Relaxed point defects in InBiO2F2 (P21/c)

Each is one defect in a periodic cell, named by the atoms that it adds and removes. Nearby atoms may have rearranged, and its site needn't be the most stable one. Unless it was free, the lattice is the bulk crystal's, which may come from another functional.

One interstitial Bi atom (Bi17F32In16O32, charge +5), loosely relaxed in r2SCAN:
97
Lattice="-1.1026 0 10.9386 -10.3281 0 -5.8417 -0.5513 -10.9762 5.4693" pbc="T T T"
O -10.229 -4.127 -3.072
F -8.149 -1.065 -3.002
Bi -6.518 -2.806 -1.678
In -9.722 -0.235 -1.745
In -9.659 -5.559 -1.633
F -7.703 -4.835 -1.269
Bi -4.062 -0.077 -1.318
O -10.581 -9.6 -0.381
O -10.555 -4.043 -0.363
F -8.42 -7.083 -0.328
F -8.433 -1.629 -0.338
O -5.448 -1.393 -0.161
O -5.358 -4.121 -0.118
F -2.956 -0.808 0.73
In -9.884 -8.071 0.941
Bi -6.848 -5.45 1.058
In -9.952 -2.565 1.078
Bi -6.822 -0.051 1.065
Bi -4.272 -2.767 1.345
F -8.025 -8.985 1.446
F -8.063 -3.473 1.543
O -10.885 -4.109 2.326
O -10.7 -9.665 2.353
F -8.771 -6.667 2.412
F -8.767 -1.175 2.412
O -5.675 -4.152 2.621
O -5.692 -1.387 2.605
O -5.948 -6.851 2.682
F -2.545 -4.021 2.731
O -0.471 -1.449 2.651
O -5.954 -9.698 2.753
F -3.264 -7.497 3.458
In -10.333 -5.614 3.699
F -3.26 -1.547 3.7
Bi -7.133 -2.927 3.794
In -10.229 -0.201 3.797
Bi -7.262 -8.253 3.939
In -1.354 -8.425 4.014
Bi -4.632 -5.545 4.138
In -1.336 -2.832 4.053
Bi -4.825 -0.149 4.157
F -8.354 -4.888 4.265
F -8.83 -10.044 4.699
F -9.488 -7.118 5.094
O -11.041 -4.072 5.077
F -2.889 -9.427 5.212
O -0.718 -6.78 5.215
F -8.989 -1.612 5.171
O -6.029 -6.9 5.315
O -5.963 -1.493 5.269
O -6.019 -9.629 5.421
O -5.985 -4.18 5.381
F -2.861 -3.788 5.398
O -0.695 -1.243 5.423
F -3.501 -6.251 6.266
F -3.646 -0.788 6.335
In -10.48 -2.57 6.512
In -1.59 -10.87 6.648
In -10.372 -8.26 6.649
Bi -7.354 -5.467 6.579
Bi -7.473 -0.097 6.565
In -1.632 -5.27 6.651
Bi -4.854 -8.228 6.806
Bi -4.794 -2.792 6.925
F -8.349 -8.796 6.956
F -8.568 -3.417 7.003
O -11.338 -9.68 7.838
F -3.016 -9.727 7.787
O -0.962 -6.878 7.934
F -9.514 -6.75 7.963
O -6.258 -1.432 7.999
O -6.243 -6.904 8.052
O -6.214 -4.209 8.112
O -6.07 -9.707 8.222
F -3.175 -4.374 8.162
O -1.036 -1.444 8.154
In -1.825 -8.409 9.017
F -3.79 -1.963 8.99
F -3.852 -7.675 9.14
Bi -7.605 -8.254 9.311
In -1.897 -2.912 9.457
Bi -5.142 -5.529 9.575
F -8.89 -10.273 9.702
F -3.7 -10.02 10.209
O -1.886 -6.479 10.513
O -6.565 -6.92 10.815
O -6.509 -9.761 10.867
F -3.406 -3.703 10.919
O -1.251 -1.362 10.867
O -1.385 -9.231 11.018
Bi -3.04 -7.833 11.631
F -4.234 -5.887 12.045
In -2.157 -5.006 12.189
In -2.237 -10.97 12.26
Bi -5.86 -8.288 12.541
O -1.803 -7.061 13.205
F -3.633 -9.768 13.415

One interstitial Bi atom (Bi17F32In16O32, charge +3), loosely relaxed in r2SCAN:
97
Lattice="-1.1026 0 10.9386 -10.3281 0 -5.8417 -0.5513 -10.9762 5.4693" pbc="T T T"
O -10.37 -4.095 -3.077
F -8.255 -1.089 -3.117
In -9.795 -5.541 -1.665
Bi -6.569 -2.769 -1.73
In -9.74 -0.197 -1.631
Bi -4.065 -0.055 -1.404
F -7.843 -4.655 -1.278
O -10.441 -9.681 -0.355
O -10.675 -4.158 -0.339
F -8.52 -1.625 -0.344
O -5.413 -4.061 -0.154
O -5.468 -1.326 -0.217
F -8.631 -6.668 -0.121
F -8.169 -8.869 0.93
F -3.095 -0.67 0.899
Bi -6.79 -5.398 1.026
In -10.062 -2.619 1.053
In -10.161 -8.002 1.287
Bi -4.333 -2.674 1.346
F -8.147 -3.531 1.512
F -8.933 -1.228 2.338
O -10.908 -9.598 2.421
O -10.905 -4.104 2.404
O -5.711 -6.824 2.509
F -8.868 -6.731 2.514
O -5.749 -1.336 2.506
O -5.735 -9.612 2.56
O -5.707 -4.085 2.596
F -2.614 -4.385 2.758
O -0.53 -1.409 2.753
F -3.342 -2.063 3.586
Bi -7.062 -8.215 3.78
F -3.503 -7.633 3.751
In -10.329 -5.627 3.838
Bi -7.118 -2.761 3.753
In -10.443 -0.507 3.79
In -1.563 -8.377 4.029
In -1.429 -2.91 4.045
Bi -4.61 -5.462 4.064
Bi -4.528 -0.086 4.089
F -8.428 -10.208 4.282
F -8.392 -4.781 4.278
O -11.192 -4.136 5.145
F -9.176 -1.732 5.094
O -11.202 -9.645 5.162
F -9.073 -7.123 5.182
O -5.996 -6.862 5.233
O -5.962 -9.56 5.297
O -5.997 -4.103 5.325
O -5.995 -1.395 5.253
F -2.728 -9.423 5.523
O -0.801 -6.959 5.459
F -2.917 -3.828 5.485
O -0.811 -1.372 5.453
F -3.549 -6.183 6.266
F -3.615 -0.716 6.341
In -10.614 -8.038 6.42
Bi -7.352 -10.93 6.473
Bi -7.365 -5.428 6.494
In -10.602 -2.598 6.572
Bi -4.743 -8.188 6.705
In -1.682 -5.305 6.773
Bi -4.866 -2.725 6.813
In -1.689 -10.871 6.851
F -8.672 -3.474 7.005
F -8.801 -8.973 7.184
O -6.083 -6.793 7.929
F -9.407 -6.598 7.932
O -11.347 -9.622 7.977
O -6.045 -9.6 7.995
O -6.258 -1.33 7.969
O -6.244 -4.115 8.069
O -1.25 -1.458 8.147
F -3.149 -9.865 8.233
O -1.205 -6.839 8.231
F -3.193 -4.383 8.186
F -3.914 -7.533 9.1
F -3.971 -2.103 9.148
Bi -7.133 -8.186 9.205
Bi -10.009 -8.638 9.468
In -2.018 -8.411 9.542
In -2.027 -2.99 9.516
F -8.919 -10.517 9.572
Bi -5.042 -5.396 9.573
O -6.391 -6.83 10.732
O -6.406 -9.608 10.786
O -1.394 -6.829 10.915
F -3.455 -9.372 10.96
F -3.471 -3.915 10.958
O -1.487 -1.402 10.958
F -4.101 -6.238 11.875
Bi -7.868 -10.965 11.981
In -2.234 -10.849 12.209
Bi -5.393 -8.193 12.334
In -2.224 -5.321 12.264
F -3.629 -9.834 13.654
O -1.642 -6.95 13.684

One interstitial In atom (Bi16F32In17O32, charge +3), loosely relaxed in r2SCAN:
97
Lattice="-1.1026 0 10.9386 -10.3281 0 -5.8417 -0.5513 -10.9762 5.4693" pbc="T T T"
O -10.374 -4.125 -3.082
F -8.255 -1.092 -3.096
In -9.776 -5.654 -1.686
Bi -6.528 -2.808 -1.7
In -9.798 -0.202 -1.585
Bi -3.968 -0.035 -1.327
F -7.859 -4.708 -1.246
O -10.507 -9.612 -0.386
F -8.615 -7.027 -0.378
O -10.636 -4.158 -0.356
F -8.562 -1.664 -0.373
O -5.467 -4.114 -0.151
O -5.425 -1.394 -0.233
In -9.111 -10.591 0.855
Bi -6.857 -5.475 1.017
In -10.056 -2.627 1.041
F -3.183 -0.612 1.043
In -10.119 -7.841 1.055
Bi -4.337 -2.749 1.338
F -8.061 -8.825 1.351
F -8.132 -3.472 1.558
O -10.518 -9.765 2.187
F -8.873 -6.568 2.361
O -10.909 -4.142 2.379
F -8.864 -1.131 2.371
O -5.732 -6.838 2.512
O -5.728 -1.38 2.504
O -5.575 -9.62 2.607
O -5.731 -4.127 2.591
F -2.641 -4.413 2.746
O -0.531 -1.408 2.693
In -10.423 -0.204 3.548
F -3.35 -7.543 3.616
F -3.304 -2.066 3.56
Bi -7.083 -2.794 3.741
Bi -7.074 -8.266 3.781
In -10.311 -5.647 3.817
In -1.409 -8.387 3.978
In -1.404 -2.942 4.024
Bi -4.508 -0.053 3.968
Bi -4.612 -5.522 4.071
F -8.405 -10.278 4.226
F -8.396 -4.758 4.258
O -11.199 -9.58 5.022
F -9.074 -7.141 5.086
O -11.178 -4.122 5.105
O -6.028 -6.886 5.246
O -5.843 -1.409 5.218
O -5.984 -9.584 5.308
O -5.97 -4.102 5.324
F -9.154 -1.489 5.276
O -0.923 -6.829 5.423
O -0.848 -1.36 5.427
F -2.787 -9.392 5.468
F -2.905 -3.863 5.46
F -3.611 -0.727 6.288
F -3.667 -6.159 6.373
Bi -7.368 -10.965 6.458
In -10.572 -8.049 6.521
Bi -7.408 -5.43 6.48
In -10.66 -2.676 6.543
Bi -6.899 -0.032 6.532
In -1.767 -10.855 6.768
Bi -4.908 -8.172 6.798
In -1.724 -5.3 6.761
Bi -4.762 -2.823 6.825
F -8.716 -9.012 7.009
F -8.707 -3.455 6.975
O -11.505 -9.587 7.761
F -9.345 -6.633 7.854
O -6.249 -9.627 8.03
O -6.32 -6.871 7.973
O -6.253 -4.134 8.048
O -6.08 -1.37 7.989
O -1.182 -1.459 8.098
O -1.169 -6.924 8.212
F -3.19 -4.369 8.209
F -2.904 -9.78 8.274
F -3.957 -7.544 9.093
F -3.84 -2.032 9.142
Bi -7.635 -8.264 9.194
Bi -5.182 -5.528 9.548
In -1.953 -2.948 9.497
In -2.02 -8.299 9.6
F -9.123 -10.249 9.819
O -6.578 -6.889 10.702
O -6.353 -9.627 10.758
O -1.357 -6.792 10.944
O -1.356 -1.283 10.894
F -3.46 -9.314 10.976
F -3.435 -3.862 10.961
F -4.159 -6.187 11.775
In -2.286 -10.808 12.161
In -2.25 -5.322 12.249
Bi -5.372 -8.142 12.294
O -1.64 -6.891 13.645
F -3.734 -9.882 13.68

One interstitial In atom (Bi16F32In17O32, charge +1), loosely relaxed in r2SCAN:
97
Lattice="-1.1026 0 10.9386 -10.3281 0 -5.8417 -0.5513 -10.9762 5.4693" pbc="T T T"
O -10.363 -4.081 -3.101
F -8.361 -1.508 -2.771
In -9.785 -5.621 -1.702
Bi -6.539 -2.816 -1.717
In -9.833 -0.231 -1.53
Bi -4.014 -0.045 -1.347
F -7.858 -4.737 -1.246
F -8.638 -7.027 -0.437
O -10.628 -4.125 -0.356
O -10.532 -9.568 -0.302
O -5.423 -4.133 -0.151
F -8.571 -1.6 -0.235
O -5.45 -1.391 -0.229
In -10.121 -7.79 1.042
Bi -6.831 -5.475 1.007
F -3.177 -0.623 0.974
In -10.054 -2.6 1.079
In -9.157 -10.563 1.17
Bi -4.34 -2.752 1.323
F -8.035 -8.664 1.394
F -8.137 -3.506 1.544
F -8.899 -6.472 2.329
F -8.821 -1.117 2.344
O -10.717 -9.57 2.355
O -10.92 -4.098 2.39
O -5.712 -6.836 2.508
O -5.733 -1.366 2.465
O -5.604 -9.583 2.61
O -5.697 -4.142 2.567
F -2.62 -4.409 2.74
O -0.589 -1.341 2.711
F -3.315 -7.522 3.593
F -3.321 -2.077 3.552
Bi -7.105 -2.804 3.731
In -10.315 -0.212 3.696
Bi -7.065 -8.266 3.764
In -10.327 -5.632 3.82
In -1.384 -8.389 4.008
In -1.402 -2.922 4.014
Bi -4.517 -0.057 3.954
F -8.409 -10.302 4.101
Bi -4.594 -5.527 4.061
F -8.389 -4.778 4.261
F -9.156 -1.804 4.945
O -11.177 -9.621 5.121
F -9.096 -7.145 5.054
O -11.188 -4.131 5.117
O -5.844 -1.489 5.146
O -5.989 -6.902 5.233
O -5.984 -9.598 5.292
O -5.978 -4.141 5.32
O -0.935 -6.778 5.409
F -2.834 -9.38 5.45
F -2.907 -3.849 5.455
O -0.89 -1.375 5.463
F -3.637 -0.704 6.336
F -3.665 -6.151 6.376
Bi -7.381 -10.97 6.463
In -10.575 -8.053 6.543
Bi -7.402 -5.47 6.476
In -10.613 -2.616 6.517
Bi -6.915 -0.022 6.468
In -1.771 -10.82 6.761
Bi -4.888 -8.191 6.79
In -1.724 -5.262 6.761
Bi -4.803 -2.819 6.811
F -8.651 -3.511 6.912
F -8.672 -8.951 6.969
F -9.376 -6.584 7.806
O -11.45 -9.589 7.857
O -6.242 -9.643 7.998
O -6.274 -6.89 7.977
O -6.25 -4.183 8.027
O -6.187 -1.44 8.018
F -3.033 -9.806 8.238
O -1.178 -6.849 8.194
F -3.19 -4.337 8.195
O -1.125 -1.406 8.159
F -3.888 -7.541 9.085
F -3.86 -2.031 9.111
Bi -7.62 -8.29 9.196
In -1.934 -8.367 9.541
Bi -5.154 -5.544 9.533
In -1.953 -2.911 9.509
F -8.947 -10.285 9.709
O -6.346 -9.532 10.661
O -6.556 -6.87 10.712
O -1.362 -6.828 10.929
F -3.443 -3.87 10.941
O -1.417 -1.301 10.9
F -3.422 -9.336 10.96
F -4.147 -6.19 11.785
In -2.268 -10.805 12.242
In -2.231 -5.317 12.233
Bi -5.36 -8.152 12.271
O -1.648 -6.878 13.64
F -3.717 -9.855 13.681

One interstitial In atom (Bi16F32In17O32, charge +2, atomic moments summing to 0.8 μB), loosely relaxed in r2SCAN:
97
Lattice="-1.1026 0 10.9386 -10.3281 0 -5.8417 -0.5513 -10.9762 5.4693" pbc="T T T"
O -10.372 -4.115 -3.087
F -8.269 -1.19 -3.029
In -9.778 -5.646 -1.691
Bi -6.531 -2.806 -1.702
In -9.8 -0.21 -1.578
Bi -3.982 -0.039 -1.324
F -7.858 -4.718 -1.245
O -10.513 -9.602 -0.37
F -8.618 -7.024 -0.392
O -10.636 -4.149 -0.357
F -8.564 -1.656 -0.347
O -5.456 -4.113 -0.154
O -5.436 -1.391 -0.223
In -9.099 -10.576 0.913
Bi -6.847 -5.468 1.015
In -10.056 -2.621 1.047
F -3.182 -0.614 1.033
In -10.116 -7.827 1.055
Bi -4.349 -2.749 1.336
F -8.028 -8.762 1.364
F -8.133 -3.479 1.551
O -10.556 -9.716 2.228
F -8.878 -6.539 2.358
O -10.911 -4.132 2.381
F -8.858 -1.135 2.36
O -5.727 -6.834 2.512
O -5.734 -1.373 2.498
O -5.58 -9.599 2.622
O -5.722 -4.13 2.587
F -2.637 -4.413 2.747
O -0.545 -1.396 2.694
F -3.339 -7.533 3.607
F -3.315 -2.072 3.561
In -10.399 -0.211 3.578
Bi -7.085 -2.798 3.743
Bi -7.067 -8.262 3.781
In -10.315 -5.643 3.819
In -1.402 -8.39 3.985
In -1.405 -2.935 4.02
Bi -4.515 -0.056 3.96
Bi -4.614 -5.521 4.071
F -8.398 -10.284 4.208
F -8.394 -4.763 4.261
O -11.192 -9.592 5.041
F -9.082 -7.142 5.078
O -11.182 -4.129 5.108
O -6.015 -6.892 5.245
F -9.143 -1.566 5.205
O -5.846 -1.441 5.193
O -5.983 -9.591 5.308
O -5.976 -4.113 5.328
O -0.924 -6.816 5.419
O -0.859 -1.362 5.432
F -2.806 -9.386 5.468
F -2.907 -3.858 5.462
F -3.629 -0.714 6.302
F -3.668 -6.158 6.373
Bi -7.37 -10.963 6.46
In -10.574 -8.052 6.524
Bi -7.403 -5.45 6.483
In -10.649 -2.663 6.534
Bi -6.874 -0.024 6.525
In -1.761 -10.848 6.764
Bi -4.91 -8.178 6.797
In -1.723 -5.292 6.76
Bi -4.78 -2.824 6.825
F -8.701 -8.992 6.995
F -8.699 -3.487 6.969
O -11.493 -9.592 7.776
F -9.357 -6.617 7.839
O -6.249 -9.635 8.018
O -6.305 -6.874 7.979
O -6.257 -4.151 8.039
O -6.122 -1.405 8.02
O -1.174 -1.447 8.105
O -1.173 -6.906 8.207
F -3.191 -4.365 8.206
F -2.936 -9.788 8.268
F -3.937 -7.542 9.095
F -3.854 -2.041 9.138
Bi -7.625 -8.272 9.198
Bi -5.182 -5.531 9.544
In -1.955 -2.94 9.498
In -1.993 -8.321 9.582
F -9.08 -10.246 9.773
O -6.361 -9.584 10.714
O -6.576 -6.877 10.712
O -1.36 -6.803 10.939
O -1.378 -1.295 10.886
F -3.45 -9.315 10.976
F -3.439 -3.869 10.959
F -4.158 -6.188 11.78
In -2.284 -10.808 12.176
In -2.246 -5.323 12.244
Bi -5.37 -8.14 12.287
O -1.644 -6.89 13.643
F -3.735 -9.877 13.683

F in place of one O atom (Bi16F33In16O31, charge +1), loosely relaxed in r2SCAN:
96
Lattice="-1.1026 0 10.9386 -10.3281 0 -5.8417 -0.5513 -10.9762 5.4693" pbc="T T T"
O -10.343 -4.189 -3.095
F -8.261 -1.124 -3.106
Bi -6.543 -2.777 -1.713
In -9.759 -0.198 -1.677
In -9.727 -5.616 -1.6
Bi -4.055 -0.044 -1.386
F -7.763 -4.828 -1.3
F -8.543 -1.628 -0.373
O -10.605 -9.642 -0.325
F -8.544 -7.095 -0.34
O -10.593 -4.125 -0.341
O -5.449 -1.39 -0.222
O -5.424 -4.109 -0.146
F -3.033 -0.739 0.871
Bi -6.812 -5.459 1.032
In -10.029 -8.068 1.075
In -10.032 -2.55 1.069
Bi -4.329 -2.709 1.351
F -8.107 -8.953 1.506
F -8.109 -3.457 1.492
O -10.884 -9.597 2.39
F -8.821 -6.603 2.363
O -10.881 -4.081 2.373
F -8.811 -1.098 2.368
O -5.704 -6.85 2.517
O -5.722 -1.36 2.515
O -5.702 -9.625 2.59
O -5.708 -4.133 2.6
F -2.609 -4.361 2.693
O -0.529 -1.445 2.709
F -3.272 -7.517 3.595
F -3.319 -2.033 3.603
Bi -7.099 -8.272 3.756
In -10.306 -5.652 3.787
Bi -7.113 -2.776 3.754
In -10.309 -0.155 3.802
In -1.395 -2.931 4.03
In -1.442 -8.49 4.112
Bi -4.602 -5.523 4.09
Bi -4.6 -0.04 4.083
F -8.399 -10.252 4.243
F -8.391 -4.77 4.25
O -11.16 -9.654 5.106
F -9.09 -7.126 5.063
O -11.154 -4.116 5.09
F -9.089 -1.617 5.1
O -6.003 -1.391 5.245
O -5.981 -9.589 5.328
O -5.999 -6.869 5.257
O -5.995 -4.117 5.332
O -0.803 -6.845 5.373
F -2.875 -3.893 5.446
O -0.831 -1.361 5.442
F -2.904 -9.37 5.515
F -3.557 -6.241 6.32
F -3.601 -0.704 6.333
Bi -7.372 -10.95 6.487
In -10.535 -8.128 6.45
Bi -7.372 -5.451 6.486
In -10.579 -2.581 6.526
In -1.662 -10.838 6.792
Bi -4.885 -8.203 6.83
In -1.663 -5.314 6.764
Bi -4.871 -2.71 6.812
F -8.617 -8.926 6.958
F -8.674 -3.47 6.972
F -9.64 -6.67 7.823
O -11.455 -9.474 7.858
O -6.279 -6.843 7.991
O -6.272 -1.365 7.978
O -6.262 -9.619 8.073
O -6.253 -4.126 8.05
F -3.158 -9.88 8.224
O -1.094 -6.88 8.177
F -3.156 -4.364 8.185
O -1.077 -1.341 8.178
F -3.847 -2.002 9.022
F -3.851 -7.511 9.069
Bi -7.643 -8.274 9.248
In -1.942 -8.412 9.496
Bi -5.154 -5.52 9.539
In -1.93 -2.885 9.47
F -8.95 -10.24 9.705
O -6.53 -6.879 10.728
O -6.538 -9.587 10.794
F -3.45 -3.825 10.89
O -1.367 -1.352 10.911
F -3.424 -9.332 10.958
O -1.361 -6.843 10.98
F -4.108 -6.207 11.786
Bi -7.932 -10.948 11.96
In -2.243 -5.224 12.143
In -2.226 -10.798 12.229
Bi -5.422 -8.208 12.278
F -1.857 -6.865 13.626
F -3.706 -9.892 13.711

F in place of one Bi atom (Bi15F33In16O32, charge -2), loosely relaxed in r2SCAN:
96
Lattice="-1.1026 0 10.9386 -10.3281 0 -5.8417 -0.5513 -10.9762 5.4693" pbc="T T T"
O -10.353 -4.082 -3.099
F -8.371 -1.296 -3.013
In -9.796 -5.65 -1.688
Bi -6.641 -2.765 -1.742
In -9.752 -0.193 -1.694
F -7.912 -4.682 -1.245
O -10.595 -9.614 -0.351
F -8.558 -7.046 -0.383
O -10.654 -4.138 -0.364
F -8.552 -1.68 -0.366
O -5.459 -1.378 -0.308
O -5.514 -4.067 -0.156
F -3.081 -0.659 0.928
Bi -6.864 -5.449 1.032
In -9.978 -8.072 1.072
In -10.068 -2.579 1.063
Bi -4.381 -2.679 1.31
F -8.041 -8.831 1.509
F -8.172 -3.476 1.523
F -8.862 -1.12 2.292
O -10.848 -9.586 2.384
F -8.83 -6.531 2.379
O -10.912 -4.089 2.379
O -5.77 -1.339 2.433
O -5.756 -6.796 2.489
O -5.724 -4.097 2.593
O -0.604 -1.372 2.689
O -5.448 -9.419 2.799
F -2.613 -4.406 2.75
F -3.293 -2.044 3.522
Bi -7.083 -8.341 3.639
F -3.247 -7.459 3.607
In -10.326 -5.634 3.806
Bi -7.095 -2.714 3.792
In -10.288 -0.181 3.817
In -1.36 -8.399 4.026
Bi -4.64 -5.561 4.046
In -1.403 -2.906 4.002
Bi -4.61 -0.014 4.117
Bi -4.55 -10.88 4.15
F -8.38 -10.302 4.213
F -8.422 -4.732 4.278
F -9.211 -1.755 4.968
O -11.113 -9.624 5.115
F -9.12 -7.076 5.095
O -11.209 -4.123 5.106
O -5.733 -1.599 5.087
O -6.004 -6.922 5.236
O -5.998 -4.183 5.338
O -5.966 -9.633 5.38
F -2.889 -9.358 5.429
O -0.816 -1.351 5.431
O -0.81 -6.85 5.452
F -2.914 -3.82 5.479
F -3.578 -6.201 6.317
F -3.533 -0.733 6.315
Bi -7.406 -10.933 6.476
In -10.578 -8.043 6.531
Bi -7.402 -5.495 6.485
In -10.61 -2.554 6.509
Bi -4.828 -2.767 6.68
In -1.664 -10.779 6.768
Bi -4.928 -8.193 6.837
In -1.664 -5.339 6.771
F -8.652 -8.903 6.936
F -8.724 -3.546 6.946
F -7.12 -0.509 7.052
F -9.409 -6.561 7.825
O -11.402 -9.576 7.856
O -6.263 -1.28 7.9
O -6.304 -9.628 8.03
O -6.277 -6.84 8
O -6.308 -4.087 8.047
F -3.119 -9.773 8.181
O -1.072 -6.888 8.178
F -3.158 -4.4 8.21
O -1.118 -1.384 8.18
F -3.933 -2.032 9.017
F -3.842 -7.463 9.098
Bi -7.661 -8.397 9.351
In -1.912 -8.395 9.499
Bi -5.217 -5.504 9.549
In -1.985 -2.893 9.488
F -8.91 -10.311 9.561
O -6.349 -9.494 10.694
O -6.596 -6.808 10.741
F -3.372 -9.357 10.944
O -1.382 -6.834 10.915
F -3.462 -3.804 10.939
O -1.439 -1.322 10.901
F -4.147 -6.151 11.761
In -2.175 -10.793 12.234
In -2.238 -5.304 12.224
Bi -5.431 -8.242 12.253
O -1.662 -6.875 13.635
F -3.669 -9.85 13.668

F in place of one Bi atom (Bi15F33In16O32, charge -4), loosely relaxed in r2SCAN:
96
Lattice="-1.1026 0 10.9386 -10.3281 0 -5.8417 -0.5513 -10.9762 5.4693" pbc="T T T"
O -10.261 -4.047 -3.096
F -8.36 -1.512 -2.734
In -9.739 -5.622 -1.664
Bi -6.532 -2.673 -1.737
In -9.736 -0.199 -1.663
Bi -4.061 -0.02 -1.414
F -7.824 -4.758 -1.231
O -10.602 -9.577 -0.353
F -8.541 -7.103 -0.407
O -10.556 -4.104 -0.339
F -8.491 -1.653 -0.283
O -5.474 -1.362 -0.169
O -5.389 -4.072 -0.081
F -3.096 -0.624 0.974
In -9.969 -8.076 1.08
Bi -6.805 -5.396 1.056
In -10.028 -2.539 1.127
Bi -4.353 -2.651 1.387
F -8.033 -8.818 1.546
F -8.121 -3.394 1.628
F -8.951 -0.851 2.047
F -8.843 -6.506 2.308
O -10.822 -9.589 2.405
O -10.901 -4.122 2.362
O -5.719 -6.77 2.516
O -5.782 -1.336 2.53
O -5.494 -9.445 2.734
O -5.7 -4.073 2.651
O -0.571 -1.349 2.696
F -2.545 -4.387 2.782
F -3.235 -7.435 3.637
F -3.258 -2.051 3.606
Bi -7.069 -8.326 3.667
In -10.291 -5.636 3.806
Bi -7.102 -2.742 3.895
In -10.226 -0.214 3.888
In -1.346 -8.381 4.048
In -1.327 -2.899 4.024
F -9.551 -2.346 4.01
Bi -4.609 -5.511 4.113
F -8.365 -10.291 4.198
F -8.302 -4.851 4.214
Bi -4.618 -0.031 4.164
O -11.087 -9.622 5.139
F -9.132 -7.113 5.054
O -11.163 -4.157 5.14
O -5.806 -1.507 5.214
O -5.988 -9.604 5.342
O -5.97 -6.889 5.265
O -5.974 -4.159 5.383
O -0.794 -1.338 5.443
F -2.86 -9.304 5.49
O -0.784 -6.81 5.465
F -2.823 -3.871 5.491
F -9.448 -0.697 5.863
F -3.55 -6.224 6.346
F -3.55 -0.679 6.394
Bi -7.416 -10.927 6.535
Bi -7.359 -5.479 6.519
In -10.53 -2.464 6.459
In -10.566 -8.04 6.553
F -8.555 -3.36 6.645
In -1.647 -10.777 6.765
Bi -4.901 -8.23 6.82
In -1.643 -5.321 6.775
F -8.603 -8.841 6.924
Bi -4.896 -2.634 6.856
F -9.399 -6.54 7.802
O -11.381 -9.554 7.89
O -6.253 -9.629 8.046
O -6.247 -6.878 8.016
O -6.304 -4.177 8.069
O -6.21 -1.403 8.106
F -3.089 -9.782 8.228
O -1.067 -6.899 8.195
O -1.139 -1.373 8.17
F -3.134 -4.434 8.269
F -3.824 -7.485 9.129
F -3.808 -2.041 9.09
Bi -7.625 -8.37 9.333
F -8.764 -10.367 9.385
In -1.889 -8.4 9.518
In -1.891 -2.907 9.509
Bi -5.178 -5.507 9.57
O -6.327 -9.458 10.703
O -6.584 -6.796 10.767
O -1.369 -6.841 10.935
O -1.511 -1.338 10.901
F -3.34 -9.347 10.988
F -3.424 -3.82 10.986
F -4.099 -6.155 11.802
In -2.187 -5.279 12.248
In -2.142 -10.784 12.275
Bi -5.408 -8.216 12.287
F -3.661 -9.809 13.695
O -1.637 -6.847 13.664

F in place of one In atom (Bi16F33In15O32, charge -2), loosely relaxed in r2SCAN:
96
Lattice="-1.1026 0 10.9386 -10.3281 0 -5.8417 -0.5513 -10.9762 5.4693" pbc="T T T"
F -8.284 -1.093 -3.152
O -10.311 -4.099 -3.108
In -9.74 -5.678 -1.699
Bi -6.553 -2.786 -1.684
In -9.76 -0.081 -1.688
Bi -3.997 -0.028 -1.48
F -7.81 -4.832 -1.247
F -8.503 -7.154 -0.353
O -10.574 -4.102 -0.365
F -8.806 -1.637 -0.441
O -10.643 -9.672 -0.322
O -5.44 -1.406 -0.222
O -5.42 -4.114 -0.142
F -3.053 -0.701 0.838
In -10.042 -8.099 1.044
Bi -6.79 -5.505 1.032
In -10.022 -2.613 1.165
Bi -4.331 -2.687 1.347
F -8.05 -3.439 1.389
F -8.13 -8.996 1.531
O -10.913 -9.608 2.327
F -8.683 -1.104 2.334
F -8.773 -6.657 2.367
O -10.82 -4.23 2.374
O -5.71 -6.866 2.54
O -5.699 -1.373 2.508
O -5.726 -9.625 2.612
O -5.694 -4.129 2.572
F -2.608 -4.401 2.69
O -0.549 -1.396 2.793
F -3.256 -7.372 3.628
F -3.301 -2.051 3.618
Bi -7.105 -2.753 3.725
In -10.354 -0.15 3.715
Bi -7.086 -8.27 3.786
In -10.288 -5.722 3.804
In -1.325 -8.401 4.007
In -1.395 -3.013 3.963
Bi -4.595 -5.507 4.084
F -8.284 -10.355 4.205
F -8.354 -4.795 4.215
O -11.047 -9.533 4.988
F -9.081 -7.081 5.113
O -11.105 -4.154 5.121
F -9.111 -1.638 5.074
O -6.075 -1.401 5.208
O -5.915 -9.59 5.324
O -5.986 -6.861 5.259
O -5.981 -4.074 5.345
O -0.767 -6.831 5.427
F -2.852 -3.899 5.439
O -0.935 -1.418 5.465
F -2.903 -9.268 5.567
F -2.153 -0.776 5.89
F -3.551 -6.223 6.282
Bi -7.304 -10.928 6.516
In -10.614 -8.155 6.509
Bi -7.367 -5.437 6.49
In -10.59 -2.552 6.531
F -4.4 -0.243 6.692
In -1.682 -10.822 6.767
Bi -4.828 -8.202 6.818
In -1.624 -5.349 6.762
Bi -4.911 -2.611 6.821
F -8.505 -8.889 6.875
F -8.666 -3.454 6.992
F -9.359 -6.614 7.823
O -6.267 -6.829 7.987
O -6.357 -1.411 8.014
O -6.199 -9.631 8.116
O -11.15 -9.374 8.078
O -6.237 -4.093 8.066
F -3.208 -9.888 8.219
O -1.054 -6.934 8.156
F -3.121 -4.364 8.166
O -0.929 -1.571 8.31
F -3.725 -7.337 8.852
F -3.872 -2.066 9.067
Bi -7.665 -8.26 9.206
In -1.944 -8.423 9.505
Bi -5.143 -5.525 9.546
In -1.89 -2.961 9.52
Bi -5.104 -10.933 9.704
F -8.904 -10.291 9.755
F -3.729 -9.106 10.688
O -6.529 -6.883 10.707
O -6.572 -9.548 10.799
O -1.375 -6.841 10.893
F -3.402 -3.911 10.918
O -1.419 -1.378 10.972
F -4.128 -6.26 11.762
Bi -7.954 -10.946 11.942
In -2.186 -5.342 12.199
Bi -5.343 -8.299 12.321
O -1.66 -6.831 13.621
F -3.769 -9.693 13.886
